Relaxed surfaces of HfSiGe (Cmcm)

Miller indices refer to the conventional cell with roughly a = 3.7 Å, b = 15.1 Å, c = 3.7 Å. A slab's termination, or an adsorbate's site, needn't be the most stable one. Unless it was free, the lattice is the bulk crystal's, which may come from another functional.

A (021) slab (6 Ge, 6 Hf and 6 Si atoms), relaxed in r2SCAN:
18
Lattice="3.7104 0 0 1.8552 8.3286 0 0 0 24.0569" pbc="T T F"
Ge 3.71 5.914 7.443
Si 3.71 2.04 7.955
Hf 1.855 7.748 8.643
Hf 1.855 4.104 8.787
Si 1.855 1.348 9.471
Ge 3.71 6.137 9.895
Ge 3.71 3.776 10.763
Si 3.71 0.47 11.231
Hf 1.855 6.122 11.895
Hf 1.855 2.359 12.162
Si 3.71 8.012 12.826
Ge 3.71 4.705 13.294
Ge 3.71 2.344 14.162
Si 1.855 7.133 14.586
Hf 1.855 4.377 15.27
Hf 1.855 0.733 15.414
Si 3.71 6.441 16.102
Ge 3.71 2.567 16.614

A (021) slab with H added as an adsorbate (12 Ge, 1 H, 12 Hf and 12 Si atoms), relaxed in r2SCAN with the first 18 atoms held:
37
Lattice="7.4208 0 0 1.8552 8.3286 0 0 0 24.0569" pbc="T T F"
Ge 3.71 5.914 6.193
Ge 7.421 5.914 6.193
Si 3.71 2.04 6.705
Si 7.421 2.04 6.705
Hf 1.855 7.748 7.393
Hf 5.566 7.748 7.393
Hf 1.855 4.104 7.537
Hf 5.566 4.104 7.537
Si 1.855 1.348 8.221
Si 5.566 1.348 8.221
Ge 3.71 6.137 8.645
Ge 7.421 6.137 8.645
Ge 3.71 3.776 9.513
Ge 7.421 3.776 9.513
Si 3.71 0.47 9.981
Si 7.421 0.47 9.981
Hf 1.855 6.122 10.645
Hf 5.566 6.122 10.645
Hf 1.856 2.371 10.917
Hf 5.564 2.371 10.918
Si 3.711 8.021 11.556
Si 7.42 8.024 11.563
Ge 3.71 4.659 12.021
Ge 7.421 4.66 12.021
Ge 3.711 2.321 12.92
Ge 7.418 2.305 12.912
Si 1.822 7.128 13.316
Si 5.594 7.127 13.32
Hf 1.832 4.355 14.014
Hf 5.584 4.354 14.016
Hf 1.856 0.717 14.122
Hf 5.566 0.715 14.158
Si 3.71 6.34 14.691
Si 7.424 6.42 14.867
Ge 3.706 2.546 15.375
Ge 7.431 2.558 15.369
H 3.71 7.482 15.756

A (021) slab with H added as an adsorbate (12 Ge, 1 H, 12 Hf and 12 Si atoms), relaxed in r2SCAN with the first 18 atoms held:
37
Lattice="7.4208 0 0 1.8552 8.3286 0 0 0 24.0569" pbc="T T F"
Ge 3.71 5.914 6.193
Ge 7.421 5.914 6.193
Si 3.71 2.04 6.705
Si 7.421 2.04 6.705
Hf 1.855 7.748 7.393
Hf 5.566 7.748 7.393
Hf 1.855 4.104 7.537
Hf 5.566 4.104 7.537
Si 1.855 1.348 8.221
Si 5.566 1.348 8.221
Ge 3.71 6.137 8.645
Ge 7.421 6.137 8.645
Ge 3.71 3.776 9.513
Ge 7.421 3.776 9.513
Si 3.71 0.47 9.981
Si 7.421 0.47 9.981
Hf 1.855 6.122 10.645
Hf 5.566 6.122 10.645
Hf 1.853 2.373 10.921
Hf 5.567 2.372 10.921
Si 3.71 8.018 11.576
Si 7.42 8.015 11.579
Ge 3.712 4.687 12.016
Ge 7.418 4.711 12.06
Ge 3.71 2.323 12.914
Ge 7.418 2.375 12.966
Si 1.858 7.136 13.32
Si 5.562 7.134 13.356
Hf 1.907 4.399 14.006
Hf 5.507 4.401 14.014
Hf 1.841 0.74 14.139
Hf 5.581 0.727 14.134
Si 7.438 6.44 14.856
Si 3.703 6.462 14.856
H 7.412 1.116 15.41
Ge 3.717 2.55 15.371
Ge 7.42 2.859 15.491

A (021) slab with H added as an adsorbate (12 Ge, 1 H, 12 Hf and 12 Si atoms), relaxed in r2SCAN with the first 18 atoms held:
37
Lattice="7.4208 0 0 1.8552 8.3286 0 0 0 24.0569" pbc="T T F"
Ge 3.71 5.914 6.193
Ge 7.421 5.914 6.193
Si 3.71 2.04 6.705
Si 7.421 2.04 6.705
Hf 1.855 7.748 7.393
Hf 5.566 7.748 7.393
Hf 1.855 4.104 7.537
Hf 5.566 4.104 7.537
Si 1.855 1.348 8.221
Si 5.566 1.348 8.221
Ge 3.71 6.137 8.645
Ge 7.421 6.137 8.645
Ge 3.71 3.776 9.513
Ge 7.421 3.776 9.513
Si 3.71 0.47 9.981
Si 7.421 0.47 9.981
Hf 1.855 6.122 10.645
Hf 5.566 6.122 10.645
Hf 1.854 2.358 10.912
Hf 5.564 2.356 10.923
Si 3.72 8.011 11.592
Si 7.446 8.004 11.597
Ge 3.703 4.685 12.028
Ge 7.424 4.685 12.023
Ge 3.704 2.337 12.92
Ge 7.414 2.349 12.918
Si 1.862 7.167 13.298
Si 5.507 7.193 13.259
Hf 5.542 4.426 13.998
Hf 1.839 4.43 14.051
Hf 1.841 0.766 14.185
Hf 5.565 0.751 14.177
Si 7.469 6.416 14.834
Si 3.772 6.473 14.83
Ge 3.712 2.604 15.369
Ge 7.378 2.608 15.37
H 8.665 5.661 15.644
